Relaxed crystal structures

Sr2AuP (P21/m), relaxed in r2SCAN+rVV10:
{"group": "P2_1/m", "cell": {"a": 6.131, "b": 4.662, "c": 8.179, "beta": 109.84}, "sites": [["Sr", "2e", 0.2268, 0.25, 0.4347], ["Sr", "2e", 0.2406, 0.25, 0.9319], ["Au", "2e", 0.6869, 0.25, 0.7951], ["P", "2e", 0.6747, 0.25, 0.2951]]}
